Relaxed surfaces of TbPd5Al2 (I4/mmm)

Miller indices refer to the conventional cell with roughly a = 4.1 Å, c = 15.0 Å. A slab's termination, or an adsorbate's site, needn't be the most stable one. Unless it was free, the lattice is the bulk crystal's, which may come from another functional.

A (114) slab (8 Al, 20 Pd and 4 Tb atoms), relaxed in r2SCAN:
32
Lattice="5.8138 0 0 2.9069 9.4365 0 0 0 22.6095" pbc="T T F"
Pd 1.484 1.554 7.788
Pd 4.329 1.554 7.788
Tb 5.814 4.109 7.816
Al 5.814 8.87 7.834
Al 2.907 8.951 7.899
Pd 2.907 4.171 7.975
Pd 4.33 6.787 8.088
Pd 7.298 6.787 8.088
Pd 4.359 9.146 10.033
Pd 7.269 9.146 10.033
Tb 2.907 2.306 10.134
Pd 5.814 2.314 10.113
Al 5.814 7.049 10.145
Al 2.907 6.975 10.157
Pd 4.387 4.888 10.341
Pd 7.241 4.888 10.341
Pd 4.387 7.304 12.268
Pd 7.241 7.304 12.268
Pd 2.907 0.441 12.496
Tb 5.814 0.449 12.476
Al 5.814 5.142 12.464
Al 2.907 5.217 12.453
Pd 1.455 3.046 12.576
Pd 4.359 3.046 12.576
Pd 4.33 5.405 14.521
Pd 7.298 5.405 14.521
Pd 2.907 8.021 14.635
Al 2.907 3.241 14.711
Pd 1.423 1.201 14.821
Pd 4.391 1.201 14.821
Al 5.814 3.322 14.775
Tb 5.814 8.083 14.794

A (114) slab with C added as an adsorbate (16 Al, 1 C, 40 Pd and 8 Tb atoms), relaxed in r2SCAN with the first 32 atoms held:
65
Lattice="2.9069 9.4365 0 -11.6275 0 0 0 0 22.6095" pbc="T T F"
Pd -10.143 1.554 6.538
Pd -7.298 1.554 6.538
Pd -4.329 1.554 6.538
Pd -1.484 1.554 6.538
Tb -5.814 4.109 6.566
Tb 0 4.109 6.566
Al -5.814 8.87 6.584
Al 0 8.87 6.584
Al -8.721 8.951 6.649
Al -2.907 8.951 6.649
Pd -8.721 4.171 6.725
Pd -2.907 4.171 6.725
Pd -7.298 6.787 6.838
Pd -4.33 6.787 6.838
Pd -1.484 6.787 6.838
Pd 1.484 6.787 6.838
Pd -7.269 9.146 8.783
Pd -4.359 9.146 8.783
Pd -1.455 9.146 8.783
Pd 1.455 9.146 8.783
Tb -8.721 2.306 8.884
Pd -5.814 2.314 8.863
Tb -2.907 2.306 8.884
Pd 0 2.314 8.863
Al -8.721 6.975 8.907
Al -5.814 7.049 8.895
Al -2.907 6.975 8.907
Al 0 7.049 8.895
Pd -7.241 4.888 9.091
Pd -4.387 4.888 9.091
Pd -1.427 4.888 9.091
Pd 1.427 4.888 9.091
Pd -7.235 7.337 11.014
Pd -4.386 7.31 11.007
Pd -1.408 7.298 11.004
Pd 1.435 7.326 11.012
Tb -5.836 0.433 11.222
Pd -8.723 0.463 11.242
Tb -0.011 0.477 11.233
Al -5.82 5.15 11.208
Al 0.002 5.129 11.19
Al -8.717 5.237 11.194
Al -2.907 5.199 11.199
Pd -2.94 0.443 11.273
Pd -1.467 3.035 11.34
Pd -10.169 3.059 11.331
Pd -7.295 3.063 11.347
Pd -4.375 3.025 11.356
Pd 1.457 5.476 13.247
Pd -1.445 5.316 13.267
Pd -4.332 5.401 13.27
Pd -7.296 5.516 13.263
Pd -2.799 7.661 13.378
Pd -8.692 8.075 13.396
Al -2.932 3.253 13.502
Al 0.016 3.29 13.535
Al -8.794 3.419 13.536
Al -5.847 3.448 13.538
Tb -5.783 8.132 13.543
Tb 0.108 8.065 13.546
Pd -10.181 1.231 13.581
Pd -4.514 1.181 13.649
Pd -1.475 1.206 13.598
Pd -7.318 1.396 13.6
C -3.194 9.387 14.006

A (114) slab (16 Al, 40 Pd and 8 Tb atoms), relaxed in r2SCAN with the first 32 atoms held:
64
Lattice="2.9069 9.4365 0 -11.6275 0 0 0 0 22.6095" pbc="T T F"
Pd -10.143 1.554 6.538
Pd -7.298 1.554 6.538
Pd -4.329 1.554 6.538
Pd -1.484 1.554 6.538
Tb -5.814 4.109 6.566
Tb 0 4.109 6.566
Al -5.814 8.87 6.584
Al 0 8.87 6.584
Al -8.721 8.951 6.649
Al -2.907 8.951 6.649
Pd -8.721 4.171 6.725
Pd -2.907 4.171 6.725
Pd -7.298 6.787 6.838
Pd -4.33 6.787 6.838
Pd -1.484 6.787 6.838
Pd 1.484 6.787 6.838
Pd -7.269 9.146 8.783
Pd -4.359 9.146 8.783
Pd -1.455 9.146 8.783
Pd 1.455 9.146 8.783
Tb -8.721 2.306 8.884
Pd -5.814 2.314 8.863
Tb -2.907 2.306 8.884
Pd 0 2.314 8.863
Al -8.721 6.975 8.907
Al -5.814 7.049 8.895
Al -2.907 6.975 8.907
Al 0 7.049 8.895
Pd -7.241 4.888 9.091
Pd -4.387 4.888 9.091
Pd -1.427 4.888 9.091
Pd 1.427 4.888 9.091
Pd -7.24 7.31 11.02
Pd -4.387 7.31 11.018
Pd -1.427 7.31 11.02
Pd 1.427 7.31 11.018
Pd -8.719 0.445 11.25
Pd -2.906 0.446 11.249
Tb -5.814 0.453 11.228
Tb 0 0.453 11.228
Al -5.814 5.146 11.214
Al -0.001 5.147 11.213
Al -8.719 5.222 11.201
Al -2.905 5.221 11.201
Pd -10.171 3.052 11.329
Pd -7.269 3.05 11.33
Pd -4.357 3.052 11.329
Pd -1.455 3.051 11.33
Pd -7.297 5.408 13.269
Pd -4.327 5.41 13.268
Pd -1.482 5.408 13.27
Pd 1.486 5.41 13.268
Pd -8.718 8.025 13.384
Pd -2.904 8.026 13.384
Al -8.721 3.245 13.462
Al -2.908 3.245 13.462
Al -5.81 3.327 13.524
Al 0.004 3.326 13.524
Tb -5.808 8.086 13.547
Tb 0.004 8.087 13.547
Pd -10.204 1.202 13.574
Pd -7.233 1.206 13.575
Pd -4.392 1.203 13.575
Pd -1.42 1.207 13.574

A (114) slab with CH3 added as an adsorbate (16 Al, 1 C, 3 H, 40 Pd and 8 Tb atoms), relaxed in r2SCAN with the first 32 atoms held:
68
Lattice="2.9069 9.4365 0 -11.6275 0 0 0 0 22.6095" pbc="T T F"
Pd -10.143 1.554 6.538
Pd -7.298 1.554 6.538
Pd -4.329 1.554 6.538
Pd -1.484 1.554 6.538
Tb -5.814 4.109 6.566
Tb 0 4.109 6.566
Al -5.814 8.87 6.584
Al 0 8.87 6.584
Al -8.721 8.951 6.649
Al -2.907 8.951 6.649
Pd -8.721 4.171 6.725
Pd -2.907 4.171 6.725
Pd -7.298 6.787 6.838
Pd -4.33 6.787 6.838
Pd -1.484 6.787 6.838
Pd 1.484 6.787 6.838
Pd -7.269 9.146 8.783
Pd -4.359 9.146 8.783
Pd -1.455 9.146 8.783
Pd 1.455 9.146 8.783
Tb -8.721 2.306 8.884
Pd -5.814 2.314 8.863
Tb -2.907 2.306 8.884
Pd 0 2.314 8.863
Al -8.721 6.975 8.907
Al -5.814 7.049 8.895
Al -2.907 6.975 8.907
Al 0 7.049 8.895
Pd -7.241 4.888 9.091
Pd -4.387 4.888 9.091
Pd -1.427 4.888 9.091
Pd 1.427 4.888 9.091
Pd -7.243 7.313 11.024
Pd -4.384 7.312 11.007
Pd -1.427 7.313 11.013
Pd 1.44 7.314 11.03
Pd -2.911 0.447 11.242
Pd -8.723 0.453 11.233
Tb -5.814 0.462 11.222
Tb -0.005 0.458 11.214
Al -5.812 5.15 11.212
Al -8.721 5.213 11.196
Al -2.909 5.22 11.198
Al 0 5.151 11.21
Pd -7.274 3.051 11.33
Pd -4.359 3.055 11.326
Pd -1.46 3.051 11.33
Pd -10.183 3.019 11.364
Pd -7.291 5.419 13.263
Pd -4.331 5.425 13.269
Pd -1.489 5.43 13.261
Pd 1.49 5.437 13.268
Pd -8.774 8.036 13.373
Pd -2.909 8.04 13.387
Al -8.722 3.267 13.46
Al -5.805 3.345 13.523
Al -2.921 3.274 13.471
Al 0.002 3.368 13.506
Tb -5.783 8.106 13.547
Tb -0.042 8.09 13.526
Pd -10.201 1.203 13.621
Pd -7.222 1.235 13.562
Pd -4.391 1.214 13.574
Pd -1.452 1.247 13.553
H -7.744 8.282 15.435
C -7.266 9.28 15.351
H -6.236 9.174 15.745
H -10.696 0.469 16.07
